Relaxed structures from a DFT study of the Si vacancy at the C core of the basal 30° Shockley partial in SiC (P63mc)

They can include metastable forms and reference structures, such as a clean host or a free molecule. Learned potentials proposed many of the starting structures, and made any amorphous part.

The defect in the dipole's cell (C448Si447, charge +1, net moment 1 μB), relaxed in r2SCAN:
895
Lattice="19.1785 -20.1684 -0.681 18.2296 20.1684 0.7312 0 0 12.3107" pbc="T T T"
C 10.106 -0.472 0.041
C 15.346 -0.331 0.049
Si 11.805 0.273 0.033
C 19.044 -2.833 0.148
Si 20.813 -2.2 0.125
C 17.278 -17.958 0.193
Si 20.849 -17.338 0.198
C 20.892 -5.353 0.237
Si 19.1 -4.729 0.222
C 24.429 -2.799 0.181
Si 15.47 -2.221 0.173
Si 26.207 -2.136 0.194
C 15.557 -15.434 0.285
C 20.898 -15.447 0.252
Si 19.12 -14.811 0.26
C 19.145 -12.915 0.29
C 24.503 -12.925 0.319
Si 15.586 -12.287 0.322
Si 20.928 -12.291 0.292
C 15.591 -10.4 0.321
C 20.933 -10.399 0.302
Si 17.367 -9.771 0.299
Si 22.713 -9.761 0.324
C 17.356 -7.876 0.28
C 22.704 -7.86 0.317
Si 15.576 -7.258 0.294
Si 20.915 -7.244 0.281
C 15.549 -5.37 0.262
Si 13.768 -4.75 0.302
Si 24.471 -4.695 0.276
C 13.712 -2.853 0.253
C 13.807 -12.902 0.362
C 10.257 -10.388 0.424
C 26.288 -10.399 0.388
Si 12.035 -9.771 0.372
C 12.029 -7.885 0.352
Si 10.252 -7.279 0.412
Si 26.283 -7.208 0.393
C 10.246 -5.395 0.418
C 26.278 -5.298 0.358
Si 10.221 -2.346 0.429
Si 28.07 -9.763 0.455
C 28.066 -7.852 0.479
Si 8.468 -4.802 0.508
Si 29.894 -4.696 0.544
C 31.673 -5.348 0.597
C 8.464 -2.921 0.559
C 29.941 -2.8 0.603
C 3.225 -2.846 0.668
Si 5.002 -2.23 0.657
Si 31.755 -2.19 0.69
C 5.156 -0.335 0.719
C 31.884 -0.296 0.837
Si 3.367 0.306 0.762
Si 8.625 0.322 0.839
Si 35.428 0.321 0.838
Si 30.145 0.345 0.909
C 3.448 2.194 0.878
C 30.205 2.243 1.024
Si 7.05 2.81 0.969
Si 33.745 2.845 0.961
C 7.091 4.696 1.01
Si 5.304 5.343 0.973
Si 7.111 7.867 1.048
C 8.847 2.161 1.058
Si 28.482 2.971 1.14
Si 10.706 5.324 1.149
Si 32.021 5.375 1.068
C 10.694 7.228 1.139
C 28.493 4.828 1.161
Si 26.712 5.419 1.238
C 26.71 7.297 1.229
Si 12.476 7.862 1.211
Si 28.489 7.904 1.17
C 12.466 9.759 1.218
Si 24.925 10.394 1.225
C 24.927 12.278 1.22
Si 12.472 12.926 1.249
C 24.997 2.252 1.312
C 12.498 4.688 1.264
C 23.182 4.751 1.319
Si 16.077 5.35 1.324
Si 21.405 5.37 1.339
C 16.051 7.245 1.282
C 21.384 7.262 1.307
Si 17.828 7.875 1.302
Si 23.154 7.893 1.282
C 17.817 9.764 1.292
C 23.149 9.773 1.264
Si 14.25 10.394 1.263
Si 19.595 10.396 1.291
C 14.253 12.293 1.283
C 19.602 12.29 1.299
Si 17.826 12.914 1.308
Si 23.155 12.899 1.269
C 17.852 14.804 1.34
C 23.171 14.785 1.302
Si 16.081 15.439 1.339
Si 21.407 15.426 1.338
Si 25.072 0.352 1.433
C 14.335 2.191 1.418
C 19.701 2.214 1.421
Si 12.527 2.793 1.36
Si 17.915 2.836 1.418
Si 23.223 2.863 1.367
C 17.863 4.724 1.353
C 16.136 17.334 1.401
Si 17.925 17.963 1.418
C 23.339 -0.298 1.52
Si 19.797 0.32 1.521
C 18.014 19.858 1.496
C 18.04 -0.322 1.552
Si 14.436 0.3 1.579
C 19.944 -17.962 1.722
Si 18.175 -17.33 1.74
C 16.379 -2.844 1.713
C 21.725 -2.822 1.687
Si 18.14 -2.211 1.671
Si 23.498 -2.181 1.684
C 12.641 -0.353 1.656
C 18.222 -15.44 1.794
Si 16.451 -14.805 1.823
Si 21.795 -14.813 1.802
C 21.82 -12.916 1.831
Si 18.254 -12.29 1.833
C 18.259 -10.401 1.837
Si 20.038 -9.768 1.837
C 14.692 -7.88 1.842
C 20.027 -7.871 1.822
Si 18.244 -7.253 1.812
C 18.218 -5.363 1.772
C 23.578 -5.333 1.817
Si 16.434 -4.739 1.782
Si 21.778 -4.718 1.77
C 27.206 -2.72 1.814
Si 12.823 -2.236 1.798
C 16.473 -12.912 1.853
Si 12.925 -12.275 1.911
Si 23.606 -12.291 1.855
C 12.927 -10.395 1.903
C 23.61 -10.395 1.871
Si 14.702 -9.771 1.864
Si 25.393 -9.756 1.917
C 25.386 -7.846 1.921
Si 12.913 -7.269 1.88
Si 23.595 -7.229 1.86
C 12.892 -5.381 1.861
Si 27.19 -4.652 1.903
Si 9.364 -9.775 1.971
C 9.361 -7.895 1.958
Si 7.585 -7.287 2.022
Si 28.964 -7.22 2.036
C 7.589 -5.411 2.049
Si 11.114 -4.775 1.953
C 11.072 -2.854 1.985
C 28.975 -5.315 2.052
Si 5.83 -4.762 2.11
Si 7.638 -2.267 2.144
Si 29.052 -2.158 2.143
Si 32.581 -4.72 2.16
C 5.864 -2.865 2.174
C 32.634 -2.823 2.228
Si 2.35 -2.212 2.217
Si 34.433 -2.2 2.267
C 7.761 -0.368 2.296
C 2.449 -0.316 2.284
Si 0.683 0.317 2.312
Si 5.998 0.295 2.313
Si 27.635 0.549 2.346
C 34.527 -0.305 2.366
Si 32.767 0.33 2.402
Si 4.344 2.826 2.442
C 29.276 -0.292 2.454
C 6.123 2.181 2.465
C 32.851 2.22 2.496
C 4.397 4.715 2.495
Si 31.096 2.862 2.565
C 31.129 4.751 2.613
Si 8.003 5.321 2.576
C 8.009 7.228 2.593
C 27.621 2.369 2.703
Si 9.79 2.756 2.668
C 9.797 4.663 2.651
Si 29.373 5.418 2.692
C 29.378 7.297 2.701
Si 9.793 7.861 2.664
C 9.787 9.762 2.685
Si 11.57 10.398 2.749
Si 25.852 2.917 2.822
C 25.828 4.79 2.795
Si 13.4 5.336 2.802
Si 24.055 5.394 2.842
C 13.376 7.235 2.764
C 18.72 7.253 2.848
C 24.044 7.279 2.818
Si 15.156 7.869 2.811
Si 20.493 7.881 2.844
Si 25.819 7.9 2.774
C 15.144 9.761 2.807
C 20.484 9.767 2.828
C 25.815 9.776 2.756
Si 16.925 10.395 2.829
Si 22.26 10.396 2.808
C 11.569 12.304 2.774
C 16.931 12.291 2.842
C 22.265 12.285 2.81
Si 15.152 12.917 2.831
Si 20.492 12.91 2.838
C 11.608 2.141 2.898
C 22.354 2.229 2.925
Si 15.242 2.827 2.943
Si 20.576 2.846 2.946
C 15.192 4.715 2.865
C 20.526 4.734 2.889
Si 18.746 5.36 2.885
C 15.178 14.809 2.863
C 20.515 14.798 2.87
Si 18.747 15.434 2.888
C 18.798 17.329 2.946
C 26.052 -0.247 2.986
Si 22.442 0.334 3.038
C 17.036 2.206 2.967
C 15.397 -0.334 3.104
C 20.692 -0.312 3.08
Si 17.145 0.311 3.071
C 19.042 -2.833 3.226
Si 15.489 -2.223 3.243
Si 20.809 -2.199 3.204
C 17.278 -17.956 3.27
Si 20.839 -17.331 3.277
C 20.892 -15.442 3.331
Si 19.116 -14.808 3.339
C 15.56 -5.376 3.338
C 20.891 -5.353 3.316
Si 19.1 -4.729 3.3
C 13.74 -2.868 3.318
C 24.445 -2.786 3.257
Si 26.235 -2.117 3.278
Si 11.785 0.256 3.267
C 15.558 -15.433 3.362
C 13.808 -12.902 3.439
C 19.143 -12.913 3.369
C 24.501 -12.922 3.396
Si 15.587 -12.288 3.399
Si 20.926 -12.289 3.371
C 15.592 -10.403 3.397
C 20.932 -10.398 3.38
Si 12.037 -9.776 3.449
Si 17.369 -9.772 3.377
Si 22.713 -9.762 3.403
C 12.032 -7.893 3.43
C 17.36 -7.879 3.357
C 22.703 -7.862 3.395
Si 15.582 -7.262 3.371
Si 20.915 -7.244 3.36
C 26.28 -5.297 3.434
Si 13.782 -4.761 3.377
Si 24.476 -4.688 3.353
C 10.256 -10.388 3.503
C 26.288 -10.4 3.466
Si 28.07 -9.762 3.533
Si 10.251 -7.294 3.486
Si 26.283 -7.208 3.47
C 10.244 -5.422 3.496
C 28.066 -7.852 3.557
Si 8.471 -4.803 3.586
Si 29.893 -4.697 3.627
C 8.47 -2.927 3.65
Si 10.223 -2.325 3.612
C 31.672 -5.348 3.676
C 3.214 -2.849 3.741
C 29.937 -2.801 3.693
Si 4.986 -2.227 3.729
Si 31.75 -2.185 3.775
C 5.067 -0.33 3.811
Si 3.323 0.313 3.845
C 31.865 -0.292 3.933
Si 8.59 0.27 3.887
Si 35.431 0.322 3.915
Si 30.105 0.353 4.005
C 3.431 2.202 3.958
Si 7.036 2.809 4.045
Si 33.745 2.847 4.038
C 10.217 -0.509 4.145
C 8.816 2.144 4.12
C 30.208 2.241 4.108
C 7.085 4.698 4.088
Si 5.301 5.347 4.051
Si 32.022 5.375 4.145
Si 7.111 7.866 4.126
Si 28.477 2.927 4.227
C 28.488 4.803 4.243
Si 10.705 5.31 4.215
C 10.693 7.219 4.211
Si 28.488 7.905 4.248
C 12.506 4.694 4.332
Si 26.714 5.413 4.316
C 26.71 7.293 4.307
Si 12.475 7.859 4.288
C 12.465 9.757 4.296
C 23.148 9.771 4.341
Si 14.249 10.393 4.34
Si 24.924 10.392 4.302
C 24.925 12.273 4.297
Si 12.472 12.926 4.327
Si 23.154 12.899 4.345
C 24.997 2.261 4.387
Si 12.546 2.804 4.419
Si 23.223 2.864 4.443
C 17.865 4.725 4.432
C 23.181 4.752 4.396
Si 16.079 5.352 4.402
Si 21.404 5.37 4.416
C 16.052 7.246 4.361
C 21.383 7.262 4.384
Si 17.828 7.876 4.38
Si 23.153 7.892 4.359
C 17.817 9.764 4.369
Si 19.595 10.396 4.369
C 14.253 12.293 4.36
C 19.601 12.289 4.376
Si 17.826 12.914 4.386
C 17.852 14.804 4.417
C 23.168 14.784 4.375
Si 16.08 15.439 4.417
Si 21.404 15.425 4.414
Si 25.11 0.369 4.494
C 14.361 2.194 4.486
C 19.703 2.214 4.5
Si 17.918 2.836 4.497
C 16.135 17.334 4.478
Si 17.924 17.963 4.495
C 18.041 -0.32 4.636
C 23.358 -0.289 4.581
Si 14.542 0.3 4.635
Si 19.797 0.32 4.603
C 18.016 19.859 4.572
C 12.851 -0.368 4.705
C 19.94 -17.96 4.803
Si 18.172 -17.329 4.82
Si 21.78 -4.716 4.847
C 16.379 -2.843 4.796
C 21.728 -2.819 4.763
Si 18.141 -2.209 4.752
Si 23.502 -2.174 4.756
C 18.22 -15.439 4.873
Si 16.45 -14.805 4.902
Si 21.793 -14.811 4.88
C 16.472 -12.911 4.932
C 21.82 -12.914 4.908
Si 18.253 -12.289 4.912
Si 23.607 -12.292 4.934
C 18.259 -10.401 4.916
C 23.61 -10.396 4.95
Si 14.707 -9.777 4.942
Si 20.038 -9.768 4.916
C 14.704 -7.893 4.92
C 20.027 -7.872 4.9
Si 18.244 -7.253 4.891
Si 23.595 -7.229 4.937
C 12.925 -5.419 4.937
C 18.218 -5.363 4.852
C 23.579 -5.334 4.891
Si 16.434 -4.739 4.862
C 27.197 -2.73 4.895
Si 12.873 -2.263 4.865
Si 12.926 -12.274 4.989
C 12.928 -10.395 4.982
Si 25.393 -9.757 4.995
C 9.363 -7.892 5.041
C 25.386 -7.845 4.999
Si 12.929 -7.288 4.956
Si 11.153 -4.841 5.02
Si 27.187 -4.656 4.981
C 11.167 -3.01 5.028
Si 9.365 -9.774 5.052
Si 7.583 -7.291 5.098
Si 28.964 -7.222 5.114
C 7.582 -5.42 5.119
C 28.972 -5.319 5.13
Si 5.822 -4.768 5.183
Si 32.583 -4.721 5.237
C 5.837 -2.878 5.245
Si 7.595 -2.265 5.201
Si 29.023 -2.146 5.222
C 32.639 -2.826 5.304
Si 2.346 -2.212 5.296
Si 34.436 -2.2 5.344
C 7.612 -0.369 5.308
C 2.436 -0.316 5.377
C 34.536 -0.305 5.441
Si 0.676 0.318 5.398
Si 5.927 0.299 5.386
C 29.164 -0.261 5.515
Si 32.78 0.332 5.471
C 6.108 2.184 5.543
Si 4.338 2.832 5.521
C 32.855 2.222 5.573
Si 31.101 2.864 5.639
C 4.393 4.719 5.573
Si 8.006 5.314 5.649
Si 9.807 2.746 5.71
C 9.802 4.654 5.718
C 31.131 4.753 5.69
C 8.01 7.224 5.67
Si 9.794 7.855 5.739
C 27.592 2.372 5.777
Si 29.374 5.42 5.762
C 13.375 7.232 5.842
C 29.379 7.298 5.776
C 9.787 9.759 5.762
C 25.816 9.776 5.834
Si 11.57 10.396 5.826
C 10.254 -0.514 5.878
C 11.646 2.156 5.945
Si 25.838 2.927 5.897
C 15.192 4.716 5.944
C 25.823 4.797 5.875
Si 13.399 5.333 5.88
Si 24.052 5.397 5.919
C 18.72 7.253 5.926
C 24.042 7.281 5.896
Si 15.155 7.868 5.889
Si 20.493 7.881 5.922
Si 25.818 7.9 5.851
C 15.143 9.76 5.885
C 20.484 9.767 5.906
Si 16.925 10.394 5.906
Si 22.26 10.395 5.885
C 11.569 12.303 5.852
C 16.931 12.29 5.92
C 22.264 12.284 5.886
Si 15.152 12.916 5.909
Si 20.492 12.91 5.916
C 15.179 14.808 5.94
C 20.513 14.797 5.947
C 25.946 -0.284 6.043
C 17.039 2.207 6.048
C 22.358 2.229 6.003
Si 15.245 2.83 6.018
Si 20.578 2.846 6.025
C 20.527 4.734 5.967
Si 18.746 5.36 5.964
Si 18.746 15.434 5.966
C 18.795 17.329 6.025
Si 11.884 0.27 6.146
Si 22.454 0.335 6.109
Si 27.59 0.553 6.139
C 15.412 -0.33 6.206
C 20.701 -0.311 6.158
Si 17.156 0.313 6.166
C 19.045 -2.832 6.305
C 24.428 -2.799 6.336
Si 15.492 -2.22 6.332
Si 20.813 -2.199 6.282
Si 26.207 -2.136 6.349
C 17.277 -17.957 6.35
Si 20.843 -17.333 6.357
C 15.557 -15.433 6.441
C 20.893 -15.443 6.409
Si 19.118 -14.809 6.417
C 19.144 -12.913 6.447
Si 20.927 -12.29 6.449
C 17.359 -7.878 6.437
Si 15.58 -7.26 6.449
Si 20.916 -7.244 6.437
C 15.558 -5.373 6.42
C 20.892 -5.353 6.394
Si 19.101 -4.728 6.379
Si 24.47 -4.695 6.431
C 13.739 -2.863 6.414
C 13.807 -12.902 6.519
C 24.505 -12.929 6.474
Si 15.586 -12.287 6.48
C 15.591 -10.401 6.479
C 20.932 -10.399 6.459
C 26.288 -10.402 6.544
Si 12.037 -9.774 6.529
Si 17.368 -9.772 6.456
Si 22.713 -9.762 6.481
C 12.032 -7.89 6.508
C 22.704 -7.861 6.473
Si 26.283 -7.209 6.548
C 26.278 -5.298 6.513
Si 13.779 -4.755 6.457
Si 10.241 -2.314 6.491
C 10.257 -10.39 6.581
Si 28.07 -9.764 6.61
C 28.065 -7.853 6.634
Si 10.254 -7.287 6.574
C 10.251 -5.411 6.581
Si 8.478 -4.809 6.637
Si 29.895 -4.696 6.699
C 8.489 -2.945 6.668
Si 8.699 0.243 6.741
C 31.673 -5.349 6.753
C 3.212 -2.851 6.819
C 29.941 -2.8 6.759
Si 4.984 -2.232 6.804
Si 31.755 -2.19 6.846
C 5.069 -0.336 6.913
Si 3.326 0.311 6.94
C 31.885 -0.296 6.992
Si 35.427 0.321 6.997
C 3.436 2.2 7.04
Si 30.145 0.345 7.065
Si 7.064 2.782 7.111
Si 33.745 2.846 7.118
Si 5.31 5.337 7.127
C 8.863 2.1 7.173
C 30.206 2.243 7.18
C 7.099 4.679 7.162
Si 32.021 5.375 7.224
Si 7.113 7.863 7.203
Si 28.482 2.971 7.296
C 28.493 4.827 7.317
Si 10.702 5.302 7.288
C 10.692 7.214 7.287
Si 28.489 7.903 7.326
C 12.501 4.686 7.413
Si 26.712 5.418 7.394
C 16.051 7.246 7.44
C 26.709 7.296 7.385
Si 12.474 7.857 7.365
Si 23.153 7.892 7.437
C 12.465 9.755 7.374
C 17.817 9.764 7.447
C 23.148 9.771 7.419
Si 14.249 10.392 7.418
Si 19.595 10.395 7.447
Si 24.924 10.391 7.381
C 14.253 12.292 7.438
C 24.925 12.272 7.376
Si 12.472 12.926 7.405
Si 23.153 12.896 7.421
C 24.997 2.252 7.468
Si 12.541 2.795 7.484
Si 23.223 2.863 7.524
C 17.864 4.725 7.511
C 23.182 4.751 7.475
Si 16.078 5.351 7.481
Si 21.404 5.37 7.495
C 21.383 7.262 7.463
Si 17.828 7.875 7.459
C 19.601 12.289 7.455
Si 17.826 12.913 7.464
C 17.852 14.803 7.496
C 23.165 14.777 7.451
Si 16.08 15.438 7.495
Si 21.403 15.423 7.491
Si 25.072 0.352 7.589
C 14.351 2.194 7.562
C 19.703 2.215 7.579
Si 17.917 2.838 7.576
C 16.134 17.334 7.557
Si 17.923 17.963 7.575
C 12.731 -0.35 7.748
C 18.049 -0.32 7.721
C 23.339 -0.297 7.677
Si 14.495 0.308 7.707
Si 19.802 0.32 7.684
C 18.011 19.858 7.658
C 21.725 -2.822 7.844
Si 18.145 -2.209 7.833
Si 23.498 -2.181 7.84
C 19.943 -17.962 7.882
Si 18.175 -17.33 7.898
C 18.219 -5.363 7.93
Si 16.436 -4.738 7.941
Si 21.779 -4.717 7.926
C 16.384 -2.843 7.878
Si 12.825 -2.232 7.939
C 18.222 -15.44 7.951
Si 16.451 -14.805 7.98
Si 21.8 -14.819 7.956
C 16.474 -12.911 8.01
C 21.824 -12.92 7.985
Si 18.254 -12.29 7.99
Si 23.609 -12.294 8.01
C 18.259 -10.401 7.995
C 23.61 -10.397 8.026
Si 14.7 -9.767 8.02
Si 20.038 -9.768 7.994
C 14.688 -7.873 7.998
C 20.027 -7.871 7.978
Si 12.906 -7.257 8.034
Si 18.244 -7.252 7.968
Si 23.595 -7.229 8.016
C 12.88 -5.361 8.016
C 23.578 -5.334 7.972
C 27.206 -2.72 7.969
Si 12.925 -12.274 8.068
C 12.926 -10.394 8.06
Si 9.364 -9.775 8.129
Si 25.393 -9.758 8.072
C 9.361 -7.896 8.117
C 25.386 -7.846 8.076
Si 11.098 -4.726 8.107
Si 27.19 -4.652 8.058
C 11.041 -2.771 8.124
C 7.728 -0.494 8.133
Si 7.585 -7.287 8.173
Si 28.965 -7.221 8.191
C 7.589 -5.412 8.191
C 28.975 -5.316 8.207
Si 7.626 -2.325 8.219
Si 5.822 -4.777 8.255
Si 32.581 -4.721 8.316
C 5.848 -2.895 8.31
Si 29.052 -2.158 8.299
C 32.634 -2.824 8.384
Si 2.349 -2.214 8.373
Si 34.433 -2.2 8.423
Si 6.054 0.279 8.441
C 2.44 -0.318 8.463
C 34.527 -0.305 8.524
Si 0.679 0.317 8.48
Si 27.635 0.549 8.501
C 29.276 -0.292 8.609
Si 32.766 0.33 8.558
C 6.157 2.162 8.621
Si 4.364 2.813 8.595
C 4.406 4.706 8.65
C 32.85 2.22 8.652
Si 31.096 2.862 8.721
Si 8.009 5.308 8.725
C 8.011 7.22 8.747
Si 9.799 2.702 8.784
C 9.8 4.642 8.794
C 31.129 4.751 8.769
Si 29.373 5.418 8.848
Si 9.793 7.854 8.815
C 9.787 9.757 8.839
C 27.621 2.368 8.859
C 13.374 7.23 8.92
C 29.378 7.297 8.857
Si 25.819 7.9 8.93
C 25.815 9.775 8.912
Si 11.569 10.396 8.903
C 11.569 12.302 8.929
C 11.622 2.129 9.028
Si 25.852 2.917 8.978
C 15.188 4.713 9.022
C 20.526 4.734 9.046
C 25.829 4.79 8.951
Si 13.395 5.33 8.957
Si 18.745 5.36 9.042
Si 24.055 5.394 8.997
C 18.72 7.253 9.004
C 24.044 7.28 8.974
Si 15.154 7.867 8.967
Si 20.493 7.881 9
C 15.143 9.759 8.963
C 20.484 9.767 8.984
Si 16.925 10.394 8.984
Si 22.26 10.396 8.963
C 16.931 12.29 8.998
C 22.265 12.284 8.965
Si 15.152 12.916 8.987
Si 20.492 12.909 8.994
C 15.178 14.808 9.019
C 20.515 14.797 9.026
Si 18.747 15.433 9.044
C 26.053 -0.247 9.142
C 17.03 2.206 9.125
C 22.354 2.229 9.082
Si 15.237 2.828 9.098
Si 20.575 2.846 9.104
C 18.798 17.328 9.104
C 20.693 -0.312 9.242
Si 11.868 0.269 9.248
Si 17.139 0.312 9.237
Si 22.443 0.334 9.197
C 15.378 -0.331 9.271
C 17.278 -17.957 9.427
Si 20.851 -17.339 9.432
C 19.043 -2.833 9.386
C 24.445 -2.787 9.413
Si 15.479 -2.221 9.402
Si 20.81 -2.199 9.362
Si 26.235 -2.117 9.433
C 15.558 -15.434 9.518
C 20.9 -15.449 9.485
Si 19.121 -14.812 9.494
C 19.146 -12.916 9.524
Si 20.93 -12.293 9.526
C 20.933 -10.4 9.536
Si 17.367 -9.77 9.533
C 17.356 -7.876 9.513
Si 15.576 -7.256 9.526
Si 20.915 -7.244 9.515
C 15.551 -5.369 9.495
C 20.891 -5.353 9.472
Si 13.772 -4.747 9.531
Si 19.1 -4.728 9.457
Si 24.477 -4.689 9.508
C 13.721 -2.853 9.478
C 13.808 -12.901 9.596
C 24.503 -12.927 9.552
Si 15.586 -12.286 9.556
C 15.59 -10.398 9.554
C 26.288 -10.402 9.62
Si 12.035 -9.769 9.605
Si 22.713 -9.763 9.558
C 12.028 -7.882 9.585
C 22.703 -7.862 9.55
Si 10.25 -7.278 9.639
Si 26.284 -7.209 9.625
C 10.238 -5.396 9.645
C 26.281 -5.298 9.589
C 10.256 -10.387 9.659
Si 28.07 -9.764 9.687
C 28.066 -7.853 9.711
Si 8.469 -4.798 9.722
C 31.672 -5.349 9.831
Si 29.893 -4.698 9.782
C 8.433 -2.92 9.773
C 29.937 -2.802 9.849
Si 10.11 -2.131 9.792
C 3.225 -2.849 9.895
Si 5.004 -2.239 9.868
Si 31.75 -2.186 9.93
C 5.142 -0.345 9.962
Si 3.363 0.304 10.003
C 31.864 -0.292 10.089
Si 35.43 0.321 10.073
C 3.452 2.191 10.112
Si 30.104 0.353 10.16
Si 7.073 2.789 10.197
Si 33.745 2.846 10.194
C 7.094 4.695 10.243
Si 5.309 5.34 10.204
C 30.208 2.241 10.264
C 8.89 2.353 10.334
Si 32.022 5.376 10.301
Si 7.113 7.864 10.279
Si 28.476 2.927 10.382
C 28.488 4.803 10.398
Si 10.698 5.304 10.367
C 10.69 7.215 10.364
Si 12.473 7.857 10.442
Si 28.488 7.907 10.404
C 24.997 2.261 10.542
C 12.496 4.683 10.487
Si 26.714 5.414 10.472
C 16.05 7.244 10.517
C 21.383 7.263 10.54
C 26.711 7.294 10.463
Si 17.827 7.875 10.536
Si 23.154 7.893 10.515
C 12.464 9.755 10.452
C 17.816 9.764 10.525
C 23.149 9.773 10.497
Si 14.248 10.392 10.496
Si 19.595 10.396 10.525
Si 24.925 10.394 10.458
C 14.252 12.292 10.516
C 19.602 12.289 10.533
C 24.927 12.277 10.453
Si 12.471 12.926 10.482
Si 17.826 12.913 10.542
Si 23.154 12.896 10.501
C 23.169 14.779 10.531
Si 25.111 0.369 10.649
C 14.338 2.189 10.642
Si 12.529 2.794 10.582
Si 23.223 2.864 10.598
C 17.861 4.724 10.588
C 23.182 4.752 10.551
Si 16.075 5.349 10.56
Si 21.405 5.371 10.572
C 17.853 14.803 10.574
Si 16.081 15.438 10.573
Si 21.407 15.424 10.568
C 16.136 17.334 10.634
C 23.36 -0.289 10.737
C 19.698 2.214 10.657
Si 17.912 2.835 10.655
Si 17.925 17.962 10.653
C 18.013 19.857 10.735
C 12.707 -0.364 10.836
C 18.028 -0.321 10.798
Si 14.473 0.3 10.782
Si 19.79 0.319 10.762
C 21.729 -2.82 10.919
Si 18.135 -2.21 10.91
Si 23.503 -2.174 10.912
C 19.948 -17.964 10.956
Si 18.177 -17.332 10.974
C 18.223 -15.442 11.027
Si 21.801 -14.82 11.034
Si 18.242 -7.252 11.045
C 18.214 -5.362 11.007
C 23.579 -5.334 11.046
Si 16.429 -4.736 11.018
Si 21.781 -4.716 11.003
C 16.37 -2.84 10.953
Si 12.829 -2.255 11.014
Si 16.451 -14.806 11.057
C 16.474 -12.911 11.086
C 21.824 -12.921 11.064
Si 12.925 -12.272 11.144
Si 18.255 -12.29 11.067
Si 23.608 -12.293 11.088
C 12.926 -10.392 11.136
C 18.259 -10.401 11.071
C 23.61 -10.396 11.104
Si 14.702 -9.77 11.097
Si 20.038 -9.768 11.07
Si 25.393 -9.757 11.149
C 14.693 -7.88 11.075
C 20.025 -7.871 11.055
Si 12.916 -7.268 11.111
Si 23.596 -7.229 11.092
C 12.897 -5.384 11.091
Si 27.187 -4.656 11.136
C 27.197 -2.73 11.05
C 9.281 -0.616 11.128
Si 9.366 -9.77 11.206
C 9.364 -7.885 11.193
C 25.387 -7.846 11.154
Si 11.121 -4.781 11.161
C 11.091 -2.904 11.179
Si 7.585 -7.284 11.253
Si 28.964 -7.222 11.269
C 7.588 -5.403 11.277
C 28.972 -5.319 11.285
Si 5.821 -4.777 11.338
Si 7.596 -2.343 11.347
Si 32.583 -4.722 11.393
C 5.834 -2.88 11.404
Si 29.023 -2.146 11.378
C 32.639 -2.827 11.459
Si 2.359 -2.213 11.45
Si 34.436 -2.2 11.499
C 7.875 -0.393 11.483
C 2.461 -0.319 11.527
Si 6.065 0.279 11.488
C 34.533 -0.306 11.597
Si 0.689 0.315 11.551
Si 32.778 0.331 11.627
C 29.164 -0.261 11.67
C 6.157 2.158 11.694
C 32.854 2.221 11.729
Si 4.36 2.81 11.671
C 4.407 4.704 11.727
Si 31.1 2.864 11.795
C 31.13 4.753 11.845
Si 8.006 5.324 11.807
C 8.009 7.229 11.826
C 27.592 2.372 11.932
Si 9.817 2.792 11.91
C 9.807 4.691 11.9
Si 29.374 5.421 11.917
C 29.379 7.298 11.931
Si 9.794 7.857 11.895
C 9.787 9.76 11.917
C 25.823 4.797 12.03
Si 13.392 5.328 12.038
C 13.372 7.229 11.997
Si 15.153 7.867 12.044
Si 25.819 7.902 12.007
C 15.142 9.759 12.04
C 25.817 9.779 11.989
Si 11.57 10.397 11.981
Si 22.261 10.396 12.041
C 11.569 12.303 12.007
C 22.266 12.285 12.044
C 11.626 2.158 12.122
Si 25.838 2.928 12.052
C 15.185 4.71 12.1
C 20.527 4.734 12.122
Si 18.746 5.36 12.119
Si 24.052 5.398 12.075
C 18.72 7.253 12.081
C 24.043 7.283 12.051
Si 20.494 7.881 12.077
C 20.485 9.767 12.062
Si 16.925 10.393 12.062
C 16.931 12.29 12.075
Si 15.152 12.916 12.064
Si 20.493 12.911 12.072
C 15.179 14.808 12.096
C 20.517 14.8 12.104
Si 18.749 15.434 12.122
C 25.947 -0.284 12.198
C 17.024 2.204 12.204
C 22.357 2.229 12.158
Si 15.229 2.823 12.18
Si 20.577 2.846 12.179
C 18.804 17.33 12.18
C 20.7 -0.312 12.311
Si 17.12 0.311 12.318
Si 22.453 0.334 12.263
Si 27.59 0.553 12.295
